Relaxed structures from a DFT study of ZrCp(NMe2)3 adsorbed on bare α-Al2O3(0001)

They can include metastable forms and reference structures, such as a clean host or a free molecule. Learned potentials proposed many of the starting structures, and made any amorphous part.

A slab (Al56C11H23N3O84Zr), relaxed in r2SCAN+rVV10 with the first 35 atoms held:
178
Lattice="12.5758 0 0 -6.2879 10.891 0 0 0 31" pbc="T T F"
Al 0.001 0 5
Al 8.085 1.556 5
Al 3.594 3.112 5
Al -0.897 4.668 5
Al 7.187 6.224 5
Al 2.696 7.78 5
Al -1.796 9.335 5
O 11.002 0.59 5.137
O 1.299 1.069 5.137
O 3.871 1.453 5.137
O 6.511 2.146 5.137
O 9.383 2.625 5.137
O -0.621 3.009 5.137
O 2.019 3.702 5.137
O 4.892 4.181 5.137
O 7.464 4.565 5.137
O -2.472 5.258 5.137
O 0.401 5.737 5.137
O 2.972 6.121 5.137
O 5.612 6.814 5.137
O -4.091 7.293 5.137
O -1.519 7.677 5.137
O 1.121 8.369 5.137
O 3.994 8.848 5.137
O 6.565 9.233 5.137
O -3.37 9.925 5.137
O -0.498 10.404 5.137
O 2.074 10.789 5.137
Al 5.391 1.038 6.002
Al 0.899 2.594 6.002
Al 8.984 4.149 6.002
Al 4.492 5.705 6.002
Al 0.001 7.261 6.002
Al -4.49 8.817 6.002
Al 3.594 10.373 6.002
Al 2.695 0.522 6.28
Al 10.779 2.078 6.28
Al 6.292 3.631 6.292
Al 1.796 5.188 6.283
Al -2.698 6.737 6.281
Al 5.391 8.293 6.283
Al 0.902 9.858 6.281
O 4.275 0.071 7.289
O 6.792 0.563 7.29
O 9.595 0.926 7.271
O -0.212 1.611 7.273
O 2.303 2.124 7.292
O 5.093 2.491 7.31
O 7.863 3.176 7.271
O 10.382 3.674 7.259
O 0.622 4.053 7.276
O 3.372 4.736 7.296
O 5.882 5.228 7.286
O 8.689 5.6 7.273
O -1.103 6.296 7.266
O 1.411 6.791 7.284
O 4.203 7.161 7.292
O 6.968 7.831 7.292
O -3.086 8.33 7.274
O -0.278 8.717 7.277
O 2.482 9.393 7.285
O 4.995 9.888 7.275
O -4.774 10.262 7.274
Al -0.91 4.67 8.148
Al -1.782 9.328 8.145
Al 6.288 10.879 8.147
Al 8.092 1.572 8.175
Al 3.585 3.132 8.204
Al 7.189 6.197 8.196
Al 2.697 7.782 8.19
Al 5.407 1.056 8.613
Al 0.89 2.617 8.601
Al 8.982 4.159 8.618
Al 4.498 5.705 8.582
Al 0.004 7.26 8.572
Al -4.501 8.764 8.588
Al 3.591 10.378 8.558
O 1.128 0.968 9.441
O 9.196 2.515 9.431
O -0.622 3.235 9.41
O -2.282 5.184 9.421
O -3.175 9.78 9.415
O 8.39 0.097 9.479
O 11.179 0.471 9.464
O 3.824 1.667 9.516
O 6.694 2.052 9.482
O 2.196 3.557 9.534
O 4.69 4.1 9.521
O 7.458 4.774 9.474
O 0.234 5.661 9.463
O 2.999 6.328 9.508
O 5.774 6.695 9.508
O 8.303 7.167 9.477
O -1.496 7.892 9.479
O 1.284 8.259 9.496
O 3.818 8.787 9.505
O 6.602 9.457 9.477
O -0.704 10.32 9.485
Al 2.685 0.43 10.193
Al 10.788 2.111 10.423
Al 6.307 3.623 10.519
Al 1.779 5.175 10.501
Al -2.72 6.729 10.494
Al 5.442 8.3 10.497
Al 0.899 9.89 10.481
Al 0.026 0.035 10.725
Al -0.917 4.697 10.693
Al -1.802 9.33 10.72
Al 8.105 1.609 10.762
Al 3.531 3.096 10.84
Al 7.236 6.191 10.802
Al 2.705 7.79 10.781
O -2.017 3.576 11.488
Al 3.619 10.377 11.546
O 4.053 0.067 11.594
O 6.989 0.471 11.595
O 9.633 1.153 11.587
O -0.372 1.538 11.561
O 5.076 2.661 11.628
O 0.59 4.287 11.578
O 6.072 5.108 11.65
Al 4.496 5.713 11.598
O -1.301 6.224 11.583
O 1.578 6.687 11.635
O 4.235 7.385 11.63
O 6.832 7.753 11.624
O -2.943 8.278 11.605
O -0.303 8.961 11.64
O 2.297 9.32 11.623
O 5.221 9.807 11.618
O -4.677 10.523 11.589
O 7.734 3.115 11.655
O 3.179 4.644 11.661
O 8.741 5.748 11.659
Al 0.001 7.288 11.65
Al 5.481 1.059 12.091
O 2.286 2.124 12.085
Al -4.497 8.808 12.113
Al 9.076 4.111 12.175
Al 0.542 2.763 12.318
Zr 2.799 0.561 13.303
H -1.253 9.605 13.795
H 6.313 10.474 13.82
N 4.988 0.828 13.907
N -4.413 9.422 13.944
H 10.239 1.62 14.062
H 2.525 3.724 14.084
C 10.56 2.646 14.161
C -0.668 3.084 14.202
H 5.225 2.87 14.342
C 9.699 3.765 14.252
H 6.15 8.789 14.283
C -0.715 4.52 14.429
C -2.021 4.924 14.45
H -2.796 8.163 14.44
C 6.777 9.679 14.411
H 0.147 5.171 14.475
H -2.367 5.943 14.516
C -0.932 10.408 14.465
H 0.101 2.42 14.61
H 8.666 3.692 14.593
H 0.156 10.311 14.555
C 5.459 1.902 14.785
C -3.772 8.444 14.834
N 2.304 1.79 14.898
H 6.548 1.837 14.907
H 8.196 7.533 14.903
C 2.439 3.228 15.056
H 6.768 9.966 15.466
H -1.374 10.263 15.46
H 3.334 3.482 15.639
H 1.581 3.65 15.594
H 5.004 1.839 15.778
H -3.648 8.832 15.853
H 2.265 0.06 16.117
C 2.197 1.149 16.199
H 1.241 1.382 16.69
H 3 1.476 16.875

A slab (Al56C11H23N3O84Zr), relaxed in r2SCAN+rVV10 with the first 35 atoms held:
178
Lattice="12.5758 0 0 -6.2879 10.891 0 0 0 31" pbc="T T F"
Al 0.001 0 5
Al 8.085 1.556 5
Al 3.594 3.112 5
Al -0.897 4.668 5
Al 7.187 6.224 5
Al 2.696 7.78 5
Al -1.796 9.335 5
O 11.002 0.59 5.137
O 1.299 1.069 5.137
O 3.871 1.453 5.137
O 6.511 2.146 5.137
O 9.383 2.625 5.137
O -0.621 3.009 5.137
O 2.019 3.702 5.137
O 4.892 4.181 5.137
O 7.464 4.565 5.137
O -2.472 5.258 5.137
O 0.401 5.737 5.137
O 2.972 6.121 5.137
O 5.612 6.814 5.137
O -4.091 7.293 5.137
O -1.519 7.677 5.137
O 1.121 8.369 5.137
O 3.994 8.848 5.137
O 6.565 9.233 5.137
O -3.37 9.925 5.137
O -0.498 10.404 5.137
O 2.074 10.789 5.137
Al 5.391 1.038 6.002
Al 0.899 2.594 6.002
Al 8.984 4.149 6.002
Al 4.492 5.705 6.002
Al 0.001 7.261 6.002
Al -4.49 8.817 6.002
Al 3.594 10.373 6.002
Al 2.696 0.519 6.283
Al 10.78 2.075 6.285
Al 6.289 3.63 6.285
Al 1.796 5.186 6.282
Al -2.695 6.743 6.281
Al 5.392 8.296 6.284
Al 0.899 9.856 6.281
O 4.28 0.067 7.276
O 6.796 0.559 7.285
O 9.594 0.935 7.286
O -0.214 1.613 7.29
O 2.295 2.114 7.284
O 5.1 2.492 7.285
O 7.872 3.175 7.276
O 10.382 3.672 7.274
O 0.614 4.045 7.281
O 3.377 4.732 7.284
O 5.894 5.229 7.287
O 8.693 5.596 7.274
O -1.113 6.283 7.272
O 1.406 6.788 7.281
O 4.205 7.158 7.286
O 6.965 7.843 7.282
O -3.089 8.341 7.28
O -0.281 8.716 7.271
O 2.481 9.398 7.285
O 4.993 9.895 7.285
O -4.779 10.266 7.278
Al 8.083 1.564 8.18
Al 3.587 3.115 8.173
Al -0.9 4.663 8.164
Al 7.193 6.223 8.178
Al 2.699 7.781 8.182
Al -1.789 9.34 8.159
Al 6.293 10.879 8.169
Al 5.399 1.046 8.606
Al 0.889 2.59 8.608
Al 8.975 4.147 8.574
Al 4.498 5.701 8.581
Al 0.002 7.266 8.563
Al -4.491 8.807 8.608
Al 3.594 10.377 8.575
O 8.287 7.17 9.439
O -1.496 7.89 9.447
O 8.384 0.102 9.492
O 11.174 0.482 9.488
O 1.126 0.944 9.487
O 3.859 1.663 9.466
O 6.7 2.045 9.456
O 9.2 2.546 9.492
O -0.627 3.225 9.455
O 2.197 3.562 9.489
O 4.702 4.083 9.486
O 7.478 4.759 9.495
O -2.312 5.144 9.471
O 0.214 5.656 9.459
O 2.991 6.325 9.484
O 5.778 6.699 9.494
O 1.281 8.257 9.491
O 3.808 8.767 9.492
O 6.589 9.456 9.493
O -3.194 9.844 9.451
O -0.705 10.312 9.476
Al 2.717 0.519 10.365
Al -2.708 6.76 10.432
Al 10.8 2.087 10.487
Al 6.266 3.6 10.494
Al 1.791 5.175 10.458
Al 5.424 8.303 10.495
Al 0.869 9.879 10.485
Al -0.903 4.676 10.734
Al -1.819 9.366 10.735
Al 0.01 0.012 10.751
Al 8.058 1.559 10.762
Al 3.577 3.068 10.765
Al 7.187 6.232 10.764
Al 2.697 7.787 10.767
O -2.948 8.234 11.477
O 6.917 0.463 11.588
O 9.602 1.159 11.624
O -0.345 1.544 11.62
O 5.082 2.633 11.612
O 7.673 3.077 11.642
O -2.008 3.569 11.627
O 0.613 4.284 11.569
O 3.186 4.609 11.605
O 6.061 5.104 11.624
O 8.708 5.822 11.63
O -1.309 6.205 11.592
O 1.577 6.672 11.617
Al -0.003 7.272 11.646
O 4.22 7.366 11.629
O 6.813 7.76 11.636
O -0.309 8.938 11.629
O 2.275 9.31 11.628
O 5.165 9.796 11.596
Al 3.577 10.384 11.635
O 2.405 1.916 11.694
Al 8.979 4.153 11.66
Al 4.482 5.696 11.68
O -2.263 10.883 11.689
O -4.784 10.417 11.769
Al 0.851 2.697 12.103
Al 5.391 1.023 12.154
Al -4.428 8.688 12.184
Zr 2.109 0.483 13.55
H -1.76 9.023 13.586
H 5.248 9.776 13.695
H 3.153 3.596 13.842
H 1.789 4.718 13.868
H -0.317 10.566 13.944
H 7.112 2.094 14.047
N 1.252 2.655 13.968
H -2.394 7.422 13.95
N -3.846 8.986 13.984
C 5.483 0.601 14.244
C -2.474 8.486 14.203
C 2.17 3.774 14.271
H -0.408 3.914 14.338
H -0.756 2.182 14.445
C 6.163 1.815 14.486
N 0.445 0.024 14.616
H 10.919 0.293 14.591
C 5.39 10.384 14.586
C -0.012 2.943 14.667
H 8.028 7.16 14.79
H 6.821 8.445 14.754
C -4.703 8.239 14.922
C 4.223 0.661 14.976
C 5.366 2.621 15.315
H -2.197 8.606 15.259
H 2.276 3.875 15.357
H -2.515 10.652 15.391
H 5.199 9.759 15.468
H 5.594 3.633 15.615
C 4.226 1.902 15.661
H 0.136 3.007 15.751
C 0.873 0.326 15.967
H 1.848 0.84 15.985
H -4.456 8.47 15.965
H 3.451 2.254 16.327
H 0.179 1.008 16.473
H -5.31 10.315 16.583

A slab (Al56C11H23N3O84Zr), relaxed in r2SCAN+rVV10 with the first 35 atoms held:
178
Lattice="12.5758 0 0 -6.2879 10.891 0 0 0 31" pbc="T T F"
Al 0.001 0 5
Al 8.085 1.556 5
Al 3.594 3.112 5
Al -0.897 4.668 5
Al 7.187 6.224 5
Al 2.696 7.78 5
Al -1.796 9.335 5
O 11.002 0.59 5.137
O 1.299 1.069 5.137
O 3.871 1.453 5.137
O 6.511 2.146 5.137
O 9.383 2.625 5.137
O -0.621 3.009 5.137
O 2.019 3.702 5.137
O 4.892 4.181 5.137
O 7.464 4.565 5.137
O -2.472 5.258 5.137
O 0.401 5.737 5.137
O 2.972 6.121 5.137
O 5.612 6.814 5.137
O -4.091 7.293 5.137
O -1.519 7.677 5.137
O 1.121 8.369 5.137
O 3.994 8.848 5.137
O 6.565 9.233 5.137
O -3.37 9.925 5.137
O -0.498 10.404 5.137
O 2.074 10.789 5.137
Al 5.391 1.038 6.002
Al 0.899 2.594 6.002
Al 8.984 4.149 6.002
Al 4.492 5.705 6.002
Al 0.001 7.261 6.002
Al -4.49 8.817 6.002
Al 3.594 10.373 6.002
Al 2.701 0.521 6.286
Al 10.781 2.078 6.282
Al 6.286 3.629 6.284
Al 1.796 5.187 6.285
Al -2.691 6.74 6.285
Al 5.388 8.297 6.281
Al 0.895 9.853 6.286
O 4.277 0.048 7.302
O 6.793 0.553 7.288
O 9.6 0.937 7.28
O -0.219 1.618 7.28
O 2.295 2.115 7.273
O 5.102 2.486 7.275
O 7.874 3.183 7.276
O 10.384 3.679 7.28
O 0.608 4.041 7.272
O 3.376 4.727 7.278
O 5.891 5.228 7.279
O 8.688 5.615 7.293
O -1.12 6.292 7.282
O 1.402 6.787 7.281
O 4.205 7.162 7.276
O 6.973 7.84 7.285
O -3.087 8.339 7.287
O -0.287 8.71 7.282
O 2.49 9.4 7.277
O 5.011 9.895 7.295
O -4.782 10.267 7.283
Al 0.01 0.021 8.193
Al 8.084 1.569 8.168
Al 3.592 3.101 8.173
Al -0.895 4.673 8.173
Al 7.167 6.218 8.193
Al 2.695 7.782 8.168
Al -1.782 9.319 8.206
Al -4.484 8.816 8.515
Al 5.386 1.032 8.62
Al 0.896 2.6 8.579
Al 8.984 4.161 8.584
Al 4.48 5.698 8.578
Al 0.003 7.256 8.618
Al 3.609 10.373 8.566
O 3.858 1.661 9.448
O 6.706 2.039 9.444
O 0.209 5.614 9.438
O 8.398 0.109 9.465
O 11.179 0.464 9.489
O 1.104 0.984 9.477
O 9.2 2.544 9.48
O -0.612 3.209 9.483
O 2.181 3.588 9.479
O 4.7 4.087 9.467
O 7.476 4.784 9.49
O -2.308 5.153 9.481
O 2.975 6.337 9.457
O 5.768 6.688 9.475
O 8.297 7.253 9.524
O -1.478 7.905 9.518
O 1.284 8.294 9.47
O 3.804 8.767 9.49
O 6.629 9.407 9.528
O -3.24 9.782 9.51
O -0.676 10.263 9.504
Al 0.926 9.901 10.412
Al 2.721 0.526 10.499
Al 10.774 2.085 10.481
Al 6.268 3.606 10.476
Al 1.776 5.198 10.458
Al -2.658 6.749 10.514
Al 5.364 8.274 10.506
Al 2.646 7.773 10.742
Al 0.005 0.013 10.795
Al 8.055 1.563 10.751
Al 3.604 3.098 10.751
Al -0.896 4.692 10.751
Al 7.171 6.207 10.795
Al -1.758 9.319 10.839
Al -4.518 8.81 11.225
O 1.514 6.68 11.533
O 6.934 0.43 11.563
O 9.584 1.144 11.616
O -0.411 1.534 11.634
O 2.472 2.009 11.624
O 5.122 2.658 11.566
O 7.676 3.078 11.627
O -2.012 3.567 11.622
O 0.616 4.264 11.627
O 3.18 4.631 11.614
O 6.044 5.099 11.634
O 8.706 5.803 11.638
O -1.282 6.207 11.604
O 4.166 7.361 11.63
O 6.766 7.744 11.598
O -2.95 8.229 11.598
O 2.252 9.307 11.613
O 5.154 9.781 11.617
O -4.753 10.469 11.602
O -2.166 10.875 11.594
Al 0.895 2.603 11.694
Al 8.983 4.143 11.718
Al 4.473 5.704 11.745
Al 3.577 10.37 11.65
O -0.389 8.903 12.046
Al 5.398 1.04 12.104
Al 0.011 7.165 12.207
H -3.738 9.866 13.721
H 1.587 10.104 13.737
H -2.978 7.311 13.847
H 4.17 2.664 13.888
H 2.186 7.7 13.899
N 5.38 0.922 13.986
H 3.26 1.162 14.014
H 7.433 1.477 13.997
H 0.01 4.953 14.025
N 0.165 7.063 14.076
H 1.985 5.988 14.203
H 6.322 2.788 14.332
H -1.517 5.775 14.32
Zr -0.75 9.354 14.308
C 4.157 1.673 14.359
C 6.506 1.721 14.51
C -0.451 5.806 14.538
C 1.587 6.979 14.453
C -3.22 9.397 14.549
C -2.81 8.046 14.623
C 1.869 10.064 14.806
H 2.694 9.347 14.888
H 8.539 0.164 15.072
H 4.111 1.83 15.441
H 1.716 7.149 15.529
H 6.633 1.566 15.588
H -0.297 5.665 15.615
N 0.741 9.684 15.639
C -2.781 10.044 15.728
C -2.116 7.875 15.85
H 3.333 0.177 15.996
H -1.68 6.964 16.218
C -2.104 9.107 16.524
C 1.128 9.626 17.027
H 2.015 8.991 17.159
H 1.388 10.623 17.41
H -1.666 9.305 17.489
H 0.331 9.218 17.641

A slab (Al56C11H23N3O84Zr), relaxed in r2SCAN+rVV10 with the first 35 atoms held:
178
Lattice="12.5758 0 0 -6.2879 10.891 0 0 0 31" pbc="T T F"
Al 0.001 0 5
Al 8.085 1.556 5
Al 3.594 3.112 5
Al -0.897 4.668 5
Al 7.187 6.224 5
Al 2.696 7.78 5
Al -1.796 9.335 5
O 11.002 0.59 5.137
O 1.299 1.069 5.137
O 3.871 1.453 5.137
O 6.511 2.146 5.137
O 9.383 2.625 5.137
O -0.621 3.009 5.137
O 2.019 3.702 5.137
O 4.892 4.181 5.137
O 7.464 4.565 5.137
O -2.472 5.258 5.137
O 0.401 5.737 5.137
O 2.972 6.121 5.137
O 5.612 6.814 5.137
O -4.091 7.293 5.137
O -1.519 7.677 5.137
O 1.121 8.369 5.137
O 3.994 8.848 5.137
O 6.565 9.233 5.137
O -3.37 9.925 5.137
O -0.498 10.404 5.137
O 2.074 10.789 5.137
Al 5.391 1.038 6.002
Al 0.899 2.594 6.002
Al 8.984 4.149 6.002
Al 4.492 5.705 6.002
Al 0.001 7.261 6.002
Al -4.49 8.817 6.002
Al 3.594 10.373 6.002
Al 2.688 0.521 6.276
Al 10.782 2.076 6.285
Al 6.293 3.64 6.285
Al 1.798 5.191 6.286
Al -2.699 6.737 6.283
Al 5.39 8.293 6.289
Al 0.905 9.848 6.282
O 4.289 0.054 7.283
O 6.796 0.56 7.293
O 9.6 0.929 7.279
O -0.211 1.62 7.277
O 2.319 2.117 7.292
O 5.097 2.482 7.274
O 7.858 3.153 7.297
O 10.378 3.672 7.279
O 0.614 4.05 7.286
O 3.371 4.742 7.269
O 5.894 5.226 7.275
O 8.691 5.591 7.273
O -1.114 6.296 7.285
O 1.393 6.799 7.281
O 4.203 7.164 7.284
O 6.975 7.846 7.277
O -3.093 8.333 7.274
O -0.29 8.74 7.299
O 2.48 9.395 7.288
O 4.995 9.893 7.279
O -4.771 10.269 7.276
Al 8.117 1.54 8.197
Al 3.595 3.16 8.169
Al -0.908 4.674 8.18
Al 7.185 6.219 8.184
Al 2.698 7.775 8.195
Al -1.826 9.309 8.16
Al 6.288 10.885 8.159
Al 5.4 1.047 8.477
Al 0.892 2.616 8.603
Al 8.972 4.151 8.596
Al 4.502 5.726 8.635
Al 0.014 7.264 8.59
Al -4.514 8.79 8.611
Al 3.606 10.358 8.587
O 1.121 0.964 9.434
O 4.701 4.067 9.435
O 5.817 6.727 9.449
O -3.178 9.823 9.446
O 8.393 0.1 9.482
O 11.18 0.473 9.476
O 3.94 1.604 9.513
O 6.608 1.988 9.546
O 9.184 2.519 9.484
O -0.629 3.231 9.455
O 2.221 3.563 9.487
O 7.47 4.762 9.48
O -2.302 5.151 9.477
O 0.222 5.653 9.489
O 2.962 6.342 9.46
O 8.311 7.177 9.452
O -1.497 7.921 9.473
O 1.282 8.269 9.506
O 3.822 8.764 9.508
O 6.583 9.463 9.486
O -0.705 10.432 9.607
Al 2.662 0.512 10.282
Al 10.807 2.08 10.475
Al 6.263 3.692 10.536
Al 1.831 5.182 10.517
Al -2.723 6.749 10.475
Al 5.414 8.264 10.523
Al 0.948 9.841 10.537
Al -6.276 10.886 10.736
Al 8.12 1.56 10.808
Al 3.61 3.183 10.774
Al -0.886 4.667 10.755
Al 7.163 6.242 10.775
Al 2.751 7.732 10.794
Al -1.82 9.316 10.772
Al 5.446 1.048 11.062
O 6.975 0.444 11.599
O 9.644 1.131 11.639
O -0.355 1.533 11.56
O 2.454 1.976 11.617
O 5.102 2.658 11.58
O 7.695 3.091 11.627
O -2.018 3.566 11.633
O 0.631 4.236 11.608
O 3.235 4.675 11.626
O 6.025 5.15 11.586
O 8.7 5.824 11.633
O -1.304 6.201 11.613
O 1.583 6.668 11.65
O 4.256 7.309 11.619
O 6.83 7.783 11.617
O -2.948 8.243 11.583
O -0.296 8.925 11.645
O -4.703 10.48 11.644
O 4.076 0.035 11.667
Al 0.007 7.261 11.708
O 2.325 9.277 11.654
O 5.216 9.793 11.665
Al 3.623 10.354 11.722
Al 8.979 4.169 11.802
Al 0.85 2.621 12.106
Al -4.474 8.766 12.176
Al 4.526 5.701 12.279
Zr 2.752 0.579 13.282
H 6.167 0.205 13.614
N 1.183 2.186 13.933
H 2.679 3.683 13.912
H -2.097 8.656 14.038
N -4.082 9.356 13.954
H -0.581 1.056 14.206
H 4.752 3.315 14.317
C 4.465 5.56 14.328
H 6.457 9.85 14.256
N 4.342 0.746 14.499
C 1.828 3.382 14.522
H 1.125 4.223 14.534
C 5.153 4.297 14.519
H 3.399 5.704 14.493
C 5.768 0.519 14.577
C 5.429 6.59 14.645
H 5.212 7.647 14.614
C -0.023 1.848 14.704
C -2.997 8.639 14.651
H -0.684 2.72 14.776
C 6.464 4.57 14.844
H -3.272 7.595 14.828
C -5.255 9.512 14.835
H 6.287 1.436 14.883
C 6.636 5.98 14.925
H 7.248 3.833 14.965
H 7.573 6.474 15.138
H 7.055 8.561 15.299
H -0.298 10.633 15.323
H 2.168 3.208 15.546
H -2.778 9.105 15.616
H 0.224 1.536 15.726
H -5.066 10.224 15.651
C 3.764 1.02 15.805
H 2.662 1.091 15.756
H 4.114 1.976 16.215
H 3.994 0.221 16.523
